Relaxed structures from a DFT study of these cases:
- MoCl5 adsorbed on a full inhibitor layer of iodoethane (bound by EtI + H* → C2H5* + HI; 4.5 per nm²) on amorphous Al2O3 with 7.2 OH per nm²
- the reaction O-H* + MoCl5 → O-MoCl4* + HCl at a full inhibitor layer of iodoethane (bound by EtI + H* → C2H5* + HI; 4.5 per nm²) on amorphous Al2O3 with 7.2 OH per nm²
- the reaction O-[C2H5]* + MoCl5 → O-MoCl4* + [C2H5]Cl at a full inhibitor layer of iodoethane (bound by EtI + H* → C2H5* + HI; 4.5 per nm²) on amorphous Al2O3 with 7.2 OH per nm²
- MoCl5 adsorbed on a full inhibitor layer of iodoethane (bound by EtI + H* → C2H5* + HI; 4.5 per nm²), less one molecule per cell, on amorphous Al2O3 with 7.2 OH per nm²
- the reaction MoCl5 → MoCl4* + Cl* at a full inhibitor layer of iodoethane (bound by EtI + H* → C2H5* + HI; 4.5 per nm²), less one molecule per cell, on amorphous Al2O3 with 7.2 OH per nm²
- the reaction O-H* + MoCl5 → O-MoCl4* + HCl at a full inhibitor layer of iodoethane (bound by EtI + H* → C2H5* + HI; 4.5 per nm²), less one molecule per cell, on amorphous Al2O3 with 7.2 OH per nm²
- the reaction O-[C2H5]* + MoCl5 → O-MoCl4* + [C2H5]Cl at a full inhibitor layer of iodoethane (bound by EtI + H* → C2H5* + HI; 4.5 per nm²), less one molecule per cell, on amorphous Al2O3 with 7.2 OH per nm²

They can include metastable forms and reference structures, such as a clean host or a free molecule. Learned potentials proposed many of the starting structures, and made any amorphous part.

A slab (Al36C8H30O61), relaxed in r2SCAN+rVV10 with the first 52 atoms held:
135
Lattice="10.3634 0 0 -0.0736 10.699 0 0 0 27.5" pbc="T T F"
H 0.559 4.656 6
H 9.607 0.713 6.199
H 5.632 10.403 6.731
O 0.467 5.129 6.829
O 9.748 10.666 6.761
H 9.216 6.821 7.071
O 5.081 10.394 7.52
H 5.85 3.325 7.611
H 1.074 0.032 7.696
O 8.667 6.339 7.703
O 9.895 2.857 7.856
O 7.309 9.059 7.923
O 7.394 1.112 8.008
O 5.21 2.731 8.013
O 2.407 3.369 8.13
Al 9.449 4.684 8.081
Al 1.776 5.05 8.104
O 2.843 6.349 8.106
Al 8.641 10.293 8.097
O 1.708 0.529 8.281
Al 1.059 2.227 8.485
Al 5.694 1.061 8.626
O 7.882 4.029 8.639
O 9.609 8.793 8.656
Al 8.473 2.212 8.85
Al 5.698 9.097 8.78
Al 8.071 7.672 8.858
O 3.776 9.044 9.201
Al 3.864 3.176 9.336
O 0.419 4.942 9.326
O 9.387 0.712 9.424
Al 3.141 7.388 9.432
O 4.031 1.361 9.509
O 6.329 7.542 9.528
Al 2.936 10.63 9.5
O 5.972 10.427 9.972
Al 6.879 4.149 10.114
O 0.801 2.328 10.245
O 5.134 4.168 10.174
Al 10.305 8.272 10.16
O 1.593 7.613 10.329
O 9.011 7.104 10.36
O 7.605 2.534 10.503
O 2.728 4.054 10.619
Al 0.226 0.58 10.739
O 4.096 6.629 10.674
Al 0.954 4.024 10.781
O 1.936 10.629 10.955
O 7.274 5.504 11.122
Al 5.875 6.843 11.183
O 9.971 9.604 11.252
Al 4.009 4.947 11.604
Al 5.88 10.116 11.64
Al 8.891 5.929 11.704
O 10.073 4.563 11.959
Al 7.999 1.816 12.093
Al 1.994 7.278 12.08
O 9.72 1.313 12.196
O 6.374 8.451 12.202
O 4.382 10.54 12.494
O 6.866 0.553 12.586
O 2.478 5.652 12.568
O 5.24 5.97 12.617
O 0.29 7.445 12.68
Al 2.549 10.4 12.695
O 4.476 3.604 12.808
Al 10.095 9.146 12.905
O 2.747 8.529 13.069
O 7.581 3.122 13.162
O 2.293 1.447 13.29
O 8.636 5.942 13.514
O 0.887 10.244 13.529
Al 0.365 1.23 13.71
Al 3.493 2.551 13.799
Al 5.997 3.342 13.798
Al 9.728 4.361 13.832
Al 7.08 8.526 13.886
Al 5.362 0.242 14.03
O 8.83 8.598 13.972
O 0.227 2.894 14.346
Al 2.273 5.4 14.302
Al 5.151 6.159 14.318
O 5.049 1.916 14.497
Al 9.968 7.066 14.455
O 0.573 5.539 14.56
O 2.585 3.72 14.814
O 6.52 7.144 14.799
O 6.608 9.997 14.799
O 9.395 0.85 14.922
H 1.626 3.346 14.86
O 6.03 4.722 14.927
O 3.512 6.562 14.869
Al 2.841 8.343 14.936
O 3.838 10.03 14.881
Al 7.648 5.612 15.071
O 0.994 8.07 15.205
O 8.646 4.147 15.332
Al 8.018 10.683 15.73
Al 9.244 2.512 15.762
H 3.721 10.217 15.827
O 8.876 6.722 15.954
H 0.875 8.322 16.132
H 1.513 0.718 16.231
O 7.64 1.631 16.355
O 2.989 8.516 16.702
H 8.356 8.618 16.739
O 8.444 9.553 16.947
H 5.038 8.635 17.042
H 5.15 0.795 17.106
H 2.423 1.975 17.105
H 6.31 2.982 17.135
H 10.052 5.404 17.058
C 1.731 1.137 17.221
O 10.186 2.647 17.204
C 9.429 6.285 17.22
H 4.294 7.075 17.402
C 6.842 2.08 17.456
C 4.126 8.164 17.453
H 10.045 7.101 17.611
H 2.218 0.346 17.799
H 7.678 5.163 17.784
C 5.865 1.018 17.902
C 0.446 1.598 17.899
H 10.138 0.732 18.009
H 6.386 0.099 18.18
C 8.3 5.978 18.174
H 7.519 2.353 18.273
H 7.673 6.857 18.344
H 5.296 1.368 18.766
H 0.685 1.944 18.914
C 3.958 8.577 18.901
H 3.831 9.658 18.982
H 8.695 5.64 19.133
H 3.076 8.098 19.331
H 4.833 8.29 19.49

A slab (Al36C8Cl5H30MoO61, net moment 1 μB), relaxed in r2SCAN+rVV10 with the first 52 atoms held:
141
Lattice="10.3634 0 0 -0.0736 10.699 0 0 0 30" pbc="T T F"
H 0.559 4.656 6
H 9.607 0.713 6.199
H 5.632 10.403 6.731
O 0.467 5.129 6.829
O 9.748 10.666 6.761
H 9.216 6.821 7.071
O 5.081 10.394 7.52
H 5.85 3.325 7.611
H 1.074 0.032 7.696
O 8.667 6.339 7.703
O 9.895 2.857 7.856
O 7.309 9.059 7.923
O 7.394 1.112 8.008
O 5.21 2.731 8.013
O 2.407 3.369 8.13
Al 9.449 4.684 8.081
Al 1.776 5.05 8.104
O 2.843 6.349 8.106
Al 8.641 10.293 8.097
O 1.708 0.529 8.281
Al 1.059 2.227 8.485
Al 5.694 1.061 8.626
O 7.882 4.029 8.639
O 9.609 8.793 8.656
Al 8.473 2.212 8.85
Al 5.698 9.097 8.78
Al 8.071 7.672 8.858
O 3.776 9.044 9.201
Al 3.864 3.176 9.336
O 0.419 4.942 9.326
O 9.387 0.712 9.424
Al 3.141 7.388 9.432
O 4.031 1.361 9.509
O 6.329 7.542 9.528
Al 2.936 10.63 9.5
O 5.972 10.427 9.972
Al 6.879 4.149 10.114
O 0.801 2.328 10.245
O 5.134 4.168 10.174
Al 10.305 8.272 10.16
O 1.593 7.613 10.329
O 9.011 7.104 10.36
O 7.605 2.534 10.503
O 2.728 4.054 10.619
Al 0.226 0.58 10.739
O 4.096 6.629 10.674
Al 0.954 4.024 10.781
O 1.936 10.629 10.955
O 7.274 5.504 11.122
Al 5.875 6.843 11.183
O 9.971 9.604 11.252
Al 4.009 4.947 11.604
Al 5.883 10.117 11.635
Al 8.891 5.929 11.701
O 10.083 4.576 11.964
Al 8.01 1.809 12.094
Al 2.002 7.282 12.084
O 9.728 1.303 12.204
O 6.368 8.449 12.19
O 4.385 10.556 12.476
O 6.883 0.538 12.578
O 2.477 5.646 12.583
O 5.237 5.965 12.614
O 0.304 7.46 12.7
Al 2.552 10.414 12.7
O 4.483 3.582 12.769
Al 10.101 9.166 12.908
O 2.754 8.541 13.061
O 7.587 3.091 13.198
O 2.275 1.487 13.259
O 8.646 5.955 13.513
O 0.899 10.256 13.54
Al 0.384 1.244 13.73
Al 3.504 2.545 13.781
Al 5.987 3.353 13.783
Al 9.747 4.393 13.846
Al 7.076 8.538 13.867
Al 5.348 0.247 14.017
O 8.826 8.616 13.964
Al 2.276 5.429 14.323
Al 5.134 6.173 14.313
O 0.117 2.884 14.353
O 5.059 1.918 14.481
Al 9.977 7.088 14.463
O 0.581 5.549 14.596
O 6.508 7.159 14.778
O 6.581 9.997 14.789
O 3.785 10.082 14.847
O 9.378 0.815 14.934
O 2.838 3.82 14.857
O 6.022 4.737 14.906
O 3.509 6.61 14.857
Al 2.839 8.378 14.938
Al 7.626 5.645 15.053
O 0.996 8.084 15.224
O 8.618 4.193 15.353
Al 9.129 2.508 15.605
H 2.403 3.464 15.654
H 3.593 10.39 15.75
Al 7.983 10.673 15.731
O 8.848 6.769 15.935
H 0.916 8.271 16.17
O 7.624 1.645 16.335
H 8.312 8.582 16.619
O 3.007 8.514 16.703
Cl 2.197 1.377 16.761
H 6.149 2.946 16.943
H 5.06 8.787 16.879
O 8.362 9.496 16.92
H 5.237 0.644 17.179
O 10.052 2.734 17.207
H 9.88 5.489 17.199
C 9.285 6.4 17.259
H 4.467 7.182 17.308
C 6.762 2.15 17.375
C 4.222 8.257 17.366
H 9.919 7.206 17.642
Cl 2.181 4.577 17.83
H 7.455 5.379 17.778
C 5.901 1.052 17.944
C 8.07 6.214 18.139
H 7.399 2.585 18.153
H 7.456 7.118 18.159
H 6.514 0.242 18.346
Mo 0.951 2.73 18.409
H 1.179 9.638 18.361
H 5.269 1.444 18.742
C 4.156 8.671 18.822
H 9.093 9.306 18.882
H 3.877 9.724 18.909
H 8.369 5.966 19.158
H 5.126 8.529 19.305
Cl 9.542 0.827 19.448
H 3.417 8.074 19.358
H 0.926 8.261 19.438
C 0.846 9.35 19.359
C 9.779 9.72 19.615
Cl 2.389 1.795 19.961
Cl 10.226 3.967 20.029
H 1.523 9.79 20.088
H 9.46 9.515 20.635

A slab (Al36C6Cl4H25MoO61, net moment 1 μB), relaxed in r2SCAN+rVV10 with the first 52 atoms held:
133
Lattice="10.3634 0 0 -0.0736 10.699 0 0 0 30" pbc="T T F"
H 0.559 4.656 6
H 9.607 0.713 6.199
H 5.632 10.403 6.731
O 0.467 5.129 6.829
O 9.748 10.666 6.761
H 9.216 6.821 7.071
O 5.081 10.394 7.52
H 5.85 3.325 7.611
H 1.074 0.032 7.696
O 8.667 6.339 7.703
O 9.895 2.857 7.856
O 7.309 9.059 7.923
O 7.394 1.112 8.008
O 5.21 2.731 8.013
O 2.407 3.369 8.13
Al 9.449 4.684 8.081
Al 1.776 5.05 8.104
O 2.843 6.349 8.106
Al 8.641 10.293 8.097
O 1.708 0.529 8.281
Al 1.059 2.227 8.485
Al 5.694 1.061 8.626
O 7.882 4.029 8.639
O 9.609 8.793 8.656
Al 8.473 2.212 8.85
Al 5.698 9.097 8.78
Al 8.071 7.672 8.858
O 3.776 9.044 9.201
Al 3.864 3.176 9.336
O 0.419 4.942 9.326
O 9.387 0.712 9.424
Al 3.141 7.388 9.432
O 4.031 1.361 9.509
O 6.329 7.542 9.528
Al 2.936 10.63 9.5
O 5.972 10.427 9.972
Al 6.879 4.149 10.114
O 0.801 2.328 10.245
O 5.134 4.168 10.174
Al 10.305 8.272 10.16
O 1.593 7.613 10.329
O 9.011 7.104 10.36
O 7.605 2.534 10.503
O 2.728 4.054 10.619
Al 0.226 0.58 10.739
O 4.096 6.629 10.674
Al 0.954 4.024 10.781
O 1.936 10.629 10.955
O 7.274 5.504 11.122
Al 5.875 6.843 11.183
O 9.971 9.604 11.252
Al 4.009 4.947 11.604
Al 5.874 10.111 11.635
Al 8.894 5.935 11.704
O 10.088 4.584 11.967
Al 8.005 1.798 12.093
Al 1.998 7.284 12.083
O 9.725 1.307 12.187
O 6.363 8.444 12.19
O 4.38 10.559 12.478
O 6.879 0.527 12.579
O 2.481 5.651 12.587
O 5.237 5.963 12.615
O 0.298 7.457 12.692
Al 2.551 10.419 12.694
O 4.482 3.575 12.77
Al 10.104 9.165 12.909
O 2.747 8.548 13.055
O 7.59 3.053 13.234
O 2.272 1.497 13.272
O 8.65 5.958 13.515
O 0.898 10.265 13.529
Al 0.378 1.249 13.706
Al 3.499 2.555 13.805
Al 5.981 3.346 13.792
Al 9.77 4.416 13.849
Al 7.076 8.531 13.865
Al 5.355 0.244 14.02
O 8.824 8.617 13.961
O 0.099 2.884 14.334
Al 2.288 5.452 14.329
Al 5.137 6.172 14.316
O 5.052 1.914 14.488
Al 9.971 7.099 14.47
O 0.593 5.564 14.601
O 6.513 7.154 14.782
O 6.58 9.98 14.79
O 9.349 0.805 14.88
O 2.885 3.865 14.878
O 6.027 4.735 14.908
O 3.518 6.634 14.865
Al 2.833 8.388 14.934
O 3.815 10.059 14.853
Al 7.632 5.654 15.065
O 0.982 8.106 15.199
O 8.629 4.208 15.353
Al 9.044 2.497 15.499
Al 7.983 10.655 15.72
H 2.64 3.617 15.79
H 3.65 10.313 15.777
O 8.859 6.769 15.946
H 0.896 8.349 16.134
O 7.562 1.643 16.254
O 2.932 8.561 16.695
Cl 2.471 1.423 16.796
H 8.329 8.644 16.797
H 6.059 2.878 16.928
O 8.411 9.584 16.977
H 9.992 5.496 17.13
H 4.967 8.733 17.084
O 9.959 2.543 17.153
C 9.36 6.378 17.245
H 5.322 0.517 17.288
C 6.745 2.132 17.338
H 4.238 7.179 17.499
C 4.051 8.267 17.493
H 9.971 7.198 17.634
H 7.583 5.277 17.785
Cl 2.267 4.39 17.929
C 5.993 1.004 17.999
H 7.406 2.626 18.058
Mo 0.915 2.504 18.236
C 8.194 6.106 18.166
H 7.56 6.989 18.274
H 6.678 0.255 18.401
H 5.379 1.393 18.812
C 3.831 8.749 18.912
H 3.644 9.824 18.923
H 8.551 5.81 19.153
H 2.961 8.254 19.348
Cl 0.949 0.585 19.454
H 4.703 8.537 19.537
Cl 0.071 3.593 20.08

A slab (Al36C8Cl5H30MoO61, net moment 1 μB), relaxed in r2SCAN+rVV10 with the first 52 atoms held:
141
Lattice="10.3634 0 0 -0.0736 10.699 0 0 0 30" pbc="T T F"
H 0.559 4.656 6
H 9.607 0.713 6.199
H 5.632 10.403 6.731
O 0.467 5.129 6.829
O 9.748 10.666 6.761
H 9.216 6.821 7.071
O 5.081 10.394 7.52
H 5.85 3.325 7.611
H 1.074 0.032 7.696
O 8.667 6.339 7.703
O 9.895 2.857 7.856
O 7.309 9.059 7.923
O 7.394 1.112 8.008
O 5.21 2.731 8.013
O 2.407 3.369 8.13
Al 9.449 4.684 8.081
Al 1.776 5.05 8.104
O 2.843 6.349 8.106
Al 8.641 10.293 8.097
O 1.708 0.529 8.281
Al 1.059 2.227 8.485
Al 5.694 1.061 8.626
O 7.882 4.029 8.639
O 9.609 8.793 8.656
Al 8.473 2.212 8.85
Al 5.698 9.097 8.78
Al 8.071 7.672 8.858
O 3.776 9.044 9.201
Al 3.864 3.176 9.336
O 0.419 4.942 9.326
O 9.387 0.712 9.424
Al 3.141 7.388 9.432
O 4.031 1.361 9.509
O 6.329 7.542 9.528
Al 2.936 10.63 9.5
O 5.972 10.427 9.972
Al 6.879 4.149 10.114
O 0.801 2.328 10.245
O 5.134 4.168 10.174
Al 10.305 8.272 10.16
O 1.593 7.613 10.329
O 9.011 7.104 10.36
O 7.605 2.534 10.503
O 2.728 4.054 10.619
Al 0.226 0.58 10.739
O 4.096 6.629 10.674
Al 0.954 4.024 10.781
O 1.936 10.629 10.955
O 7.274 5.504 11.122
Al 5.875 6.843 11.183
O 9.971 9.604 11.252
Al 4.009 4.947 11.604
Al 8.886 5.93 11.71
Al 5.894 10.114 11.654
O 10.086 4.573 11.966
Al 1.989 7.246 12.048
Al 8.016 1.816 12.1
O 9.755 1.326 12.218
O 6.399 8.455 12.226
O 6.906 0.532 12.584
O 2.504 5.657 12.588
O 5.228 5.98 12.619
Al 2.555 10.45 12.648
O 4.401 10.533 12.563
O 0.315 7.444 12.69
O 4.514 3.561 12.774
O 2.755 8.566 12.933
Al 10.115 9.137 12.892
O 7.595 3.123 13.158
O 2.327 1.435 13.332
O 8.659 5.949 13.517
O 0.9 10.234 13.542
Al 0.391 1.224 13.744
Al 6.005 3.322 13.793
Al 9.755 4.412 13.841
Al 3.515 2.581 13.861
Al 7.129 8.537 13.929
O 8.885 8.609 13.991
Al 5.41 0.203 14.084
O 0.379 2.957 14.31
Al 2.323 5.359 14.333
Al 5.169 6.166 14.321
O 5.075 1.876 14.503
Al 10.01 7.096 14.51
O 0.618 5.572 14.577
H 1.297 3.259 14.667
Al 2.867 8.329 14.69
O 2.712 3.768 14.839
O 6.53 7.148 14.797
O 6.706 10.027 14.842
O 9.366 1.008 14.919
O 6.053 4.725 14.905
O 3.518 6.645 14.878
O 4.055 9.644 15.014
Al 7.662 5.622 15.073
O 8.681 4.134 15.306
O 1.132 8.091 15.261
Al 8.15 0.037 15.791
H 0.875 8.836 15.843
Al 9.144 2.541 15.927
O 8.891 6.707 15.909
H 4.274 9.729 15.984
O 7.637 1.631 16.516
Cl 1.746 10.691 16.784
O 8.638 9.567 16.89
H 5.006 1.97 17.247
H 5.854 3.524 17.241
H 1.837 6.154 17.159
O 10.09 2.6 17.33
H 1.093 4.143 17.254
H 4.366 6.063 17.272
C 9.207 6.538 17.3
H 9.809 5.63 17.411
H 9.787 7.403 17.623
H 9.226 9.8 17.616
H 1.734 2.576 17.741
C 7.078 1.852 17.845
C 5.755 2.571 17.764
C 0.862 3.238 17.838
H 7.333 5.565 17.768
O 2.523 7.93 17.84
H 7.326 7.346 17.945
Cl 4.878 9.75 17.887
C 2.398 6.527 18.022
C 3.748 5.856 18.146
C 7.921 6.442 18.083
H 3.596 4.777 18.21
H 6.967 0.879 18.325
H 7.818 2.426 18.407
Mo 2.603 9.53 18.748
H 5.391 2.763 18.776
H 1.79 6.377 18.921
H 4.271 6.199 19.037
H 8.124 6.312 19.147
C 0.654 3.59 19.298
H 10.201 4.307 19.416
Cl 0.394 9.305 19.493
H 1.559 4.016 19.739
Cl 2.946 0.849 19.804
H 0.401 2.688 19.857
Cl 3.36 8.39 20.612
